Relaxed structures from a DFT study of gaseous WBr4; name: tungsten tetrabromide

They can include metastable forms and fragments. An ion may have rearranged or come apart. Learned potentials proposed many of the starting structures.

The cation of WBr4 (4 Br and 1 W atoms, charge +1, doublet), relaxed in ωB97X-D3(BJ):
5
pbc="F F F"
W 0.001 0.001 0.001
Br 1.336 -0.405 -1.846
Br 1.145 1.461 1.385
Br -0.469 -1.906 1.226
Br -2.012 0.849 -0.766

The anion of WBr4 (4 Br and 1 W atoms, charge -1, quartet), relaxed in ωB97X-D3(BJ):
5
pbc="F F F"
W -0.001 0 0.001
Br 0.632 -2.379 -0.247
Br 0.202 0.383 -2.434
Br 1.291 1.447 1.535
Br -2.124 0.548 1.146
